Relaxed structures from a DFT study of one Fe atom on free-standing graphene with a four-atom hole (one C and its three neighbours) whose 6 rim atoms each carry one H

They can include metastable forms and reference structures, such as a clean host or a free molecule. Learned potentials proposed many of the starting structures, and made any amorphous part.

A slab (C68FeH6), relaxed in r2SCAN+rVV10:
75
Lattice="14.7285 0 0 -7.3642 12.7552 0 0 0 14" pbc="T T F"
H -6.314 11.163 5.677
H -5.462 12.646 5.683
C 2.543 0.126 6.518
H 0.442 1.72 6.511
C 8.527 10.489 6.512
H 6.095 11.511 6.499
C -4.913 9.869 6.774
C 6.098 10.487 6.846
C -3.671 10.622 6.783
C -3.64 12.075 6.776
C 2.524 1.526 6.869
C 1.33 2.23 6.857
C 7.305 9.806 6.859
C 4.937 0.012 7.112
C 9.822 8.472 7.11
C -2.448 9.917 7.076
C 3.719 2.164 7.238
C -3.682 7.784 7.244
C -2.451 8.503 7.219
C 7.349 8.452 7.23
C -1.225 10.626 7.218
C -1.218 12.051 7.243
C 4.933 1.427 7.263
C 1.244 3.556 7.3
C 8.594 7.769 7.259
C 4.907 9.899 7.29
C 7.368 0.002 7.403
C 6.144 2.126 7.44
C 3.696 3.558 7.444
C 8.595 6.371 7.438
C 11.046 6.373 7.405
C -1.227 7.794 7.373
C 6.13 7.775 7.437
C -0.001 8.504 7.407
C 0.001 9.92 7.371
C 7.366 1.416 7.472
C 6.141 3.544 7.536
C 0.002 4.24 7.523
C 2.466 4.262 7.467
C -2.455 5.665 7.488
C -0.001 5.656 7.518
C 7.365 5.665 7.535
C 9.82 5.667 7.473
C -1.229 6.376 7.476
C 1.229 6.377 7.52
C 1.229 7.794 7.491
C 2.456 8.502 7.516
C 4.906 8.488 7.459
C 2.466 9.928 7.511
C 1.229 10.631 7.471
C 3.693 10.633 7.514
C 1.231 12.048 7.484
C 9.813 0.003 7.613
C 9.806 1.422 7.646
C 8.585 2.129 7.571
C 8.59 3.544 7.577
C 11.036 3.551 7.649
C 4.919 4.257 7.556
C 7.364 4.252 7.566
C 9.813 4.256 7.572
C 12.267 4.255 7.618
C 2.457 5.673 7.571
C 4.912 5.667 7.605
C 3.682 6.377 7.609
C 6.137 6.366 7.553
C 3.679 7.79 7.567
C 11.015 2.144 7.737
C -1.234 3.532 7.725
C 3.689 12.057 7.717
C 12.197 0.042 8.045
C 12.226 1.444 7.98
Fe -5.378 11.606 7.953
C 13.425 2.171 8.051
H -0.405 1.635 8.323
H 5.746 12.286 8.314

A slab (C68FeH6, net moment 2 μB), relaxed in r2SCAN+rVV10:
75
Lattice="14.7285 0 0 -7.3642 12.7552 0 0 0 14" pbc="T T F"
H -6.215 11.022 5.439
H -5.374 12.705 5.743
C 8.559 10.404 6.331
H 6.068 11.511 6.409
C 2.422 0.053 6.741
C -4.908 9.83 6.731
H 0.371 1.7 6.775
C 7.319 9.785 6.755
C 6.122 10.515 6.854
C -3.696 10.599 6.857
C -3.704 12.026 6.917
C 2.448 1.478 7.091
C 1.276 2.202 7.091
C 9.81 8.462 7.09
C -2.473 9.899 7.118
C 8.577 7.75 7.212
C 7.345 8.435 7.171
C -2.5 12.727 7.194
C 4.877 1.402 7.343
C -3.695 7.77 7.277
C -2.47 8.484 7.262
C 4.906 9.917 7.304
C -1.252 10.611 7.266
C -1.262 12.027 7.289
C 3.667 2.134 7.368
C 8.569 6.354 7.405
C 11.023 6.362 7.442
C -1.246 7.782 7.433
C 6.116 7.771 7.389
C 4.896 8.496 7.43
C -0.017 9.909 7.411
C -0.037 12.74 7.422
C 7.327 1.401 7.476
C 6.096 2.106 7.459
C 3.659 3.542 7.517
C 6.102 3.528 7.531
C 1.208 3.551 7.466
C 7.329 4.237 7.539
C 7.337 5.652 7.492
C 9.793 5.652 7.475
C 6.113 6.361 7.508
C 1.211 7.789 7.536
C -0.018 8.494 7.458
C 2.442 8.501 7.534
C 2.453 9.923 7.53
C 1.208 10.62 7.496
C 3.687 10.633 7.533
C 1.197 12.039 7.499
C 8.544 2.115 7.567
C 8.554 3.532 7.565
C 4.886 4.245 7.564
C 9.779 4.246 7.58
C 2.436 4.257 7.563
C -2.481 5.658 7.559
C -0.024 5.652 7.627
C 2.436 5.671 7.625
C 4.887 5.661 7.585
C -1.253 6.37 7.562
C 1.208 6.372 7.592
C 3.665 6.377 7.61
C 3.669 7.793 7.557
Fe -6.644 11.933 7.573
C 2.414 12.753 7.632
C 9.77 1.413 7.662
C 11.002 3.545 7.696
C -0.028 4.238 7.675
C 12.233 4.248 7.7
C 10.976 2.139 7.788
C 3.661 12.057 7.75
C -1.271 3.531 7.866
C 12.149 0.044 8.11
C 12.179 1.446 8.079
C 13.369 2.18 8.216
H 5.694 12.279 8.395
H -0.477 1.653 8.561

A slab (C68FeH6, net moment 4 μB), relaxed in r2SCAN+rVV10:
75
Lattice="14.7285 0 0 -7.3642 12.7552 0 0 0 14" pbc="T T F"
H -6.185 11.414 5.311
C 8.568 10.444 5.781
H 6.109 11.555 5.752
C 7.333 9.815 6.032
C 6.109 10.513 6.044
C -4.939 9.874 6.172
C 7.344 8.444 6.385
C 9.801 8.471 6.424
C -3.708 10.615 6.353
C 8.575 7.76 6.469
C -2.479 9.911 6.485
C 4.913 9.913 6.466
C -3.695 12.032 6.518
C -1.237 12.034 6.544
C -2.463 12.742 6.539
C 4.913 1.412 6.604
C 7.352 1.409 6.639
H 0.382 1.584 6.583
C 6.131 2.12 6.632
C 8.573 6.355 6.616
C -3.7 7.779 6.587
C 6.117 7.77 6.555
C -2.471 8.489 6.582
C 4.896 8.488 6.593
C -1.243 10.618 6.567
C -0.01 12.747 6.608
C 2.496 0.041 6.735
C 2.494 1.446 6.664
C 3.712 2.147 6.655
C 8.565 2.121 6.726
C 6.12 3.536 6.672
C 8.568 3.537 6.728
C 3.675 3.552 6.748
C 7.344 4.242 6.682
C 4.897 4.252 6.72
C 4.894 5.665 6.739
C 7.345 5.655 6.653
C 9.797 5.658 6.709
C 6.118 6.361 6.659
C 11.026 6.368 6.721
C -1.245 7.784 6.731
C 3.672 7.79 6.731
C -0.014 8.496 6.729
C 2.444 8.5 6.732
C -0.011 9.913 6.664
C 2.46 9.925 6.716
C 1.218 10.624 6.701
C 3.692 10.637 6.715
C 1.216 12.043 6.683
C 9.796 0 6.819
C 9.783 1.415 6.85
C 9.788 4.25 6.79
C 3.668 6.374 6.791
C 1.214 7.79 6.786
H -5.835 12.313 6.762
C 1.275 2.121 6.87
C 2.437 4.252 6.887
C -2.479 5.664 6.868
C 2.439 5.667 6.879
C -1.248 6.372 6.881
C 1.209 6.37 6.888
C 10.977 2.142 7.036
C 1.211 3.536 6.999
C 11.004 3.55 6.956
C 12.233 4.256 7.028
C -0.021 5.653 6.986
C 3.673 12.058 6.963
C -0.024 4.238 7.143
C -1.288 3.543 7.301
C 12.147 0.038 7.396
C 12.152 1.446 7.406
C 13.311 2.199 7.669
H 5.683 12.275 7.702
H -0.601 1.679 8.146
Fe 1.754 0.868 8.689

A slab (C68FeH6, net moment 2 μB), relaxed in r2SCAN+rVV10:
75
Lattice="14.7285 0 0 -7.3642 12.7552 0 0 0 14" pbc="T T F"
H 6.032 11.417 5.312
H -6.162 11.453 5.353
C 8.572 10.49 5.844
C 7.355 9.847 6.048
C 6.103 10.572 6.036
C -4.925 9.907 6.234
C 7.351 8.479 6.411
C 4.873 9.917 6.392
C -3.705 10.642 6.416
H 0.406 1.602 6.489
C 6.119 7.797 6.532
C 8.581 7.793 6.506
C 4.884 8.51 6.524
C 9.808 8.505 6.466
C -2.48 9.94 6.544
C 4.913 0.023 6.586
C 8.58 6.386 6.649
C -3.694 7.807 6.623
C -2.471 8.517 6.62
C -1.242 10.647 6.612
C 3.684 10.647 6.636
C -3.694 12.075 6.551
C -1.23 12.065 6.597
C 7.364 0.018 6.661
C 2.513 0.074 6.716
C 4.923 1.441 6.67
C 7.363 1.435 6.697
C 2.499 1.467 6.712
C 6.144 2.149 6.697
C 1.295 2.172 6.704
C 3.718 2.17 6.717
C 6.133 3.564 6.722
C 4.91 4.28 6.742
C 7.357 4.271 6.727
C 4.9 5.69 6.729
C 7.355 5.685 6.682
C 9.805 5.685 6.739
C 6.125 6.394 6.656
C 11.032 6.394 6.741
C -1.244 7.808 6.734
C 1.21 7.806 6.75
C 3.665 7.808 6.676
C -0.015 8.518 6.721
C 2.44 8.518 6.688
C -0.014 9.937 6.677
C 2.449 9.938 6.674
C 1.218 10.645 6.698
C 1.227 12.064 6.707
C 9.817 0.016 6.816
C 8.581 2.144 6.767
C 3.687 3.577 6.768
C 8.579 3.562 6.771
C 9.8 4.275 6.817
C 2.445 5.687 6.839
C 1.211 6.39 6.832
C 3.671 6.394 6.758
C 9.8 1.434 6.854
C 1.222 3.55 6.885
C 2.453 4.275 6.853
C -2.474 5.688 6.855
C -0.017 5.672 6.918
C -1.245 6.394 6.853
C 3.699 12.07 6.878
H -5.788 12.342 6.941
C 11.002 2.157 7.004
C 11.018 3.57 6.95
C -0.021 4.258 7.037
C 12.244 4.276 6.993
C 12.242 0.026 7.215
C -1.269 3.564 7.213
Fe 6.551 11.993 7.221
C 12.197 1.454 7.294
C 13.348 2.208 7.567
H -0.556 1.704 8.053
H 6.804 11.734 8.688

A slab (C68FeH6), relaxed in r2SCAN+rVV10:
75
Lattice="14.7285 0 0 -7.3642 12.7552 0 0 0 14" pbc="T T F"
H -6.153 11.572 5.69
H 6.147 11.57 5.685
Fe -0.004 2.276 6.043
C 7.361 9.847 6.017
C 6.132 10.523 5.952
C 8.59 10.524 5.954
C 6.131 7.761 6.34
C 8.591 7.761 6.34
C 7.361 8.448 6.253
C -4.925 9.901 6.278
C 4.919 9.901 6.277
C 7.361 1.4 6.382
C 6.143 2.111 6.431
C 8.578 2.111 6.431
C 6.136 3.525 6.447
C 8.585 3.525 6.447
C 7.361 4.231 6.415
C 7.361 5.647 6.404
C 6.133 6.35 6.412
C 8.589 6.35 6.411
C 4.906 8.477 6.375
C 9.816 8.477 6.375
C -1.226 12.025 6.422
C 1.219 12.026 6.422
C -0.003 12.735 6.38
C 4.927 1.401 6.55
C 9.795 1.401 6.549
C 4.91 4.237 6.544
C 9.812 4.238 6.544
C 4.907 5.651 6.511
C 9.815 5.651 6.511
C -3.689 7.776 6.504
C 3.682 7.776 6.503
C -2.46 8.483 6.518
C 2.454 8.483 6.518
C -2.469 9.906 6.481
C -0.003 9.902 6.502
C 2.463 9.906 6.48
C -3.694 10.617 6.482
C -1.23 10.611 6.476
C 1.224 10.611 6.475
C 3.688 10.617 6.48
C -2.443 12.74 6.53
C 2.437 12.74 6.529
C 3.683 6.359 6.581
C 11.039 6.359 6.582
C -1.23 7.775 6.619
C 1.225 7.775 6.619
C -0.003 8.483 6.585
C 3.699 3.538 6.726
C 11.023 3.538 6.726
C -2.467 5.654 6.744
C 2.461 5.654 6.743
C -3.665 12.035 6.707
C 3.659 12.035 6.704
C 3.731 2.118 6.757
C 10.991 2.119 6.756
C -1.229 6.361 6.771
C 1.223 6.36 6.77
C 2.477 4.25 6.876
C 12.245 4.25 6.877
C -0.003 5.656 6.912
C 12.127 0.018 7.149
C 2.582 1.403 7.134
C 12.14 1.404 7.132
C 2.596 0.017 7.154
C -1.277 3.546 7.216
C 1.271 3.546 7.216
C -0.003 4.245 7.207
C 1.38 2.121 7.48
C 13.342 2.121 7.481
H -5.652 12.259 7.507
H 5.649 12.26 7.498
H -0.859 1.687 8.315
H 0.849 1.687 8.312

A slab (C68FeH6), relaxed in r2SCAN+rVV10:
75
Lattice="14.7285 0 0 -7.3642 12.7552 0 0 0 14" pbc="T T F"
H -6.167 11.386 5.332
H 0.626 1.909 5.777
C 8.594 10.422 5.815
H 6.13 11.521 5.752
C 7.364 9.796 6.09
C 6.138 10.488 6.094
C -4.914 9.873 6.217
C -3.682 10.621 6.397
C 7.372 8.438 6.491
C 9.827 8.474 6.514
C 4.95 9.909 6.54
C 8.604 7.759 6.592
C -2.456 9.926 6.551
C -3.678 12.044 6.552
C -2.44 12.753 6.646
C 2.514 0.049 6.695
C -3.673 7.792 6.682
C 6.144 7.767 6.688
C -2.443 8.505 6.655
C 4.927 8.486 6.708
C 0.017 9.93 6.742
C -1.215 10.633 6.651
C -1.209 12.048 6.661
C 7.385 0.001 6.758
C 2.485 1.422 6.754
C 4.921 1.412 6.764
C 7.375 1.414 6.826
C 1.202 2.111 6.75
C 3.703 2.135 6.805
C 6.148 2.12 6.827
C 7.37 5.653 6.839
C -3.676 6.384 6.846
C 6.141 6.357 6.828
C 8.601 6.357 6.781
C -1.219 7.81 6.798
C 3.698 7.793 6.846
C 0.016 8.514 6.795
C 2.475 8.514 6.819
C 2.495 9.94 6.791
C 1.254 10.639 6.79
C 3.731 10.65 6.783
C 1.255 12.053 6.808
H -5.789 12.279 6.83
C 9.848 0.004 6.944
Fe -0.333 0.854 6.929
C 8.597 2.125 6.918
C 3.685 3.543 6.897
C 6.14 3.533 6.878
C 8.596 3.539 6.933
C 4.91 4.245 6.903
C 7.368 4.241 6.89
C 4.914 5.662 6.907
C 9.825 5.669 6.876
C 3.689 6.376 6.929
C 1.244 7.81 6.862
C 9.824 1.423 7.004
C 1.211 3.54 7.026
C 2.442 4.246 6.996
C 9.821 4.257 6.98
C -2.45 5.69 6.973
C 0.004 5.689 7.039
C 2.455 5.67 6.995
C -1.222 6.396 6.951
C 1.236 6.39 6.964
C 3.727 12.057 7.023
C 11.037 3.563 7.122
C 11.022 2.155 7.164
C -2.455 4.283 7.16
C -0.003 4.269 7.176
C 12.242 0.06 7.442
C -1.246 3.602 7.369
C 12.205 1.458 7.513
C 13.41 2.217 7.783
H 5.715 12.256 7.89
H -0.718 1.924 8.668

A slab (C68FeH6), relaxed in r2SCAN+rVV10:
75
Lattice="14.7285 0 0 -7.3642 12.7552 0 0 0 14" pbc="T T F"
H 5.987 11.297 5.486
H -6.136 11.427 5.577
C 8.602 10.466 6.076
C 7.388 9.838 6.334
C 6.135 10.571 6.337
C -4.885 9.891 6.457
C -3.667 10.624 6.629
C -4.879 8.488 6.703
C 7.391 8.471 6.714
C 4.953 0.008 6.81
C 8.623 7.78 6.774
C -2.443 9.922 6.766
C 4.924 9.913 6.776
C -1.205 10.626 6.84
C -1.193 12.047 6.819
C -3.659 12.061 6.775
C 7.398 -0.001 6.886
C 4.967 1.425 6.913
C 7.404 1.419 6.93
H 0.454 1.579 6.875
C 6.19 2.133 6.94
C 8.625 6.373 6.914
C -3.653 7.789 6.857
C 6.166 7.79 6.866
C -2.429 8.498 6.855
C 4.93 8.506 6.899
C 0.017 9.917 6.932
C 2.559 0.06 6.964
C 2.547 1.451 7.007
C 8.627 2.128 7.009
C 3.765 2.155 6.999
C 8.626 3.547 7.016
C 6.179 3.551 6.989
C 4.957 4.269 7.04
C 7.402 4.257 6.988
C 7.399 5.672 6.961
C 9.85 5.67 6.989
C -3.653 6.376 6.991
C 6.171 6.384 6.97
C -1.204 7.79 6.994
C 3.707 7.798 7.037
C 0.023 8.499 6.995
C 2.478 8.499 7.022
C 2.478 9.917 6.999
C 1.249 10.626 6.97
C 3.712 10.63 7.003
C 1.256 12.041 6.951
Fe 6.608 12.324 6.994
C 9.842 1.42 7.119
C 1.35 2.157 7.055
C 3.732 3.563 7.076
C 9.846 4.258 7.064
C -2.43 5.67 7.128
C 4.945 5.679 7.05
C -1.203 6.375 7.132
C 1.251 6.372 7.148
C 3.714 6.382 7.098
C 1.247 7.786 7.057
C 2.479 12.746 7.092
C 1.267 3.53 7.228
C 11.063 3.552 7.21
C 2.499 4.259 7.182
C 0.022 5.651 7.223
C 2.488 5.673 7.169
C 3.691 12.039 7.228
H -5.751 12.328 7.156
C 11.043 2.141 7.274
C -2.438 4.259 7.284
C 0.018 4.24 7.366
C -1.227 3.552 7.536
C 12.224 0.005 7.673
C 12.222 1.454 7.665
C 13.375 2.19 7.923
H -0.533 1.704 8.437
H 5.426 12.267 8.514

A slab (C68FeH6), relaxed in r2SCAN+rVV10:
75
Lattice="14.7285 0 0 -7.3642 12.7552 0 0 0 14" pbc="T T F"
H -6.178 11.468 5.283
H 6.036 11.474 5.319
C 8.568 10.491 5.74
C 6.102 10.585 5.95
C 7.345 9.858 5.97
C -4.932 9.909 6.112
C 7.344 8.487 6.328
C 4.877 9.935 6.336
C -3.712 10.647 6.287
H 0.398 1.597 6.388
C 8.574 7.797 6.406
C 9.801 8.505 6.351
C -2.487 9.943 6.414
C -3.702 12.081 6.417
C 4.904 0.029 6.451
C 7.352 0.023 6.536
C 4.914 1.446 6.538
C 8.574 6.391 6.547
C -3.702 7.808 6.502
C 6.114 7.806 6.46
C -2.478 8.52 6.494
C 4.883 8.522 6.47
C -1.25 10.651 6.483
C -1.24 12.07 6.467
C 2.502 0.077 6.581
C 7.353 1.441 6.576
C 2.492 1.472 6.577
C 1.286 2.174 6.58
C 3.71 2.175 6.586
C 6.135 2.155 6.574
C 3.68 3.582 6.648
C 6.125 3.57 6.609
C 4.903 4.287 6.633
C 7.348 4.277 6.619
C 4.893 5.698 6.635
C 7.347 5.691 6.584
C 9.798 5.688 6.628
C 6.119 6.4 6.57
C 11.025 6.395 6.625
C -1.252 7.811 6.612
C 1.204 7.811 6.641
C 3.66 7.818 6.599
C -0.023 8.522 6.603
C 2.433 8.524 6.593
C -0.023 9.941 6.557
C 2.441 9.946 6.577
C 1.207 10.651 6.586
C 3.669 10.658 6.559
C 1.213 12.07 6.591
C 9.799 0.023 6.716
C 8.571 2.15 6.655
C 8.571 3.567 6.66
C 2.446 4.279 6.735
C 9.793 4.277 6.707
C -2.481 5.688 6.74
C 2.438 5.692 6.731
C -1.252 6.395 6.735
C 1.204 6.393 6.721
C 3.664 6.403 6.666
C 9.789 1.441 6.754
C 1.215 3.552 6.763
C 11.01 3.57 6.841
C -0.025 5.673 6.802
C 3.677 12.081 6.81
H -5.798 12.359 6.824
C 10.993 2.157 6.906
C -0.029 4.258 6.92
C 12.237 4.277 6.883
C -1.277 3.562 7.105
C 12.204 0.021 7.223
C 12.185 1.449 7.225
C 13.34 2.209 7.472
Fe 6.453 11.718 7.617
H -0.553 1.699 7.931
H 7.631 11.801 8.717

A slab (C68FeH6), relaxed in r2SCAN+rVV10:
75
Lattice="14.7285 0 0 -7.3642 12.7552 0 0 0 14" pbc="T T F"
H 5.969 11.307 5.484
H -6.155 11.431 5.558
C 8.584 10.479 6.076
C 7.37 9.85 6.337
C 6.117 10.58 6.331
C -4.902 9.908 6.462
C -3.683 10.643 6.628
C -4.895 8.506 6.715
C 7.375 8.487 6.727
C 4.938 0.028 6.809
H 0.435 1.608 6.833
C 8.608 7.798 6.79
C -2.459 9.941 6.773
C 4.907 9.927 6.779
C -1.22 10.645 6.848
C -3.675 12.081 6.762
C -1.208 12.066 6.826
C 7.385 0.018 6.898
C 2.542 0.084 6.927
C 4.952 1.444 6.915
C 7.391 1.437 6.945
C 8.61 6.391 6.936
C -3.669 7.808 6.871
C 6.15 7.806 6.882
C -2.445 8.518 6.866
C 4.914 8.522 6.911
C 0.002 9.936 6.943
C 2.53 1.474 6.978
C 8.614 2.146 7.028
C 1.332 2.18 7.024
C 3.749 2.176 6.992
C 6.175 2.151 6.954
C 6.164 3.569 7.006
C 8.612 3.565 7.038
C 7.387 4.275 7.01
C 7.384 5.69 6.983
C 9.835 5.688 7.01
C -3.669 6.396 7.008
C 6.156 6.401 6.99
C -1.22 7.81 7.006
C 0.007 8.518 7.007
C 2.463 8.518 7.035
C 2.463 9.936 7.009
C 1.235 10.645 6.981
C 3.698 10.647 7.007
C 1.243 12.06 6.963
Fe 6.609 12.313 7.01
C 9.832 0.009 7.102
C 9.829 1.438 7.134
C 3.717 3.582 7.08
C 4.942 4.287 7.055
C 9.831 4.276 7.086
C -2.445 5.69 7.143
C 4.93 5.697 7.069
C -1.219 6.395 7.145
C 3.699 6.4 7.114
C 1.232 7.805 7.07
C 3.691 7.816 7.051
H -5.773 12.355 7.103
C 1.251 3.55 7.219
C 11.049 3.571 7.228
C 2.483 4.277 7.185
C 0.007 5.671 7.232
C 2.473 5.691 7.18
C 1.236 6.391 7.159
C 3.681 12.057 7.23
C 11.032 2.159 7.288
C -2.453 4.279 7.299
C 0.003 4.26 7.369
C -1.241 3.571 7.545
C 12.22 0.022 7.669
C 12.215 1.472 7.67
C 13.365 2.21 7.928
H -0.534 1.72 8.423
H 5.415 12.283 8.516
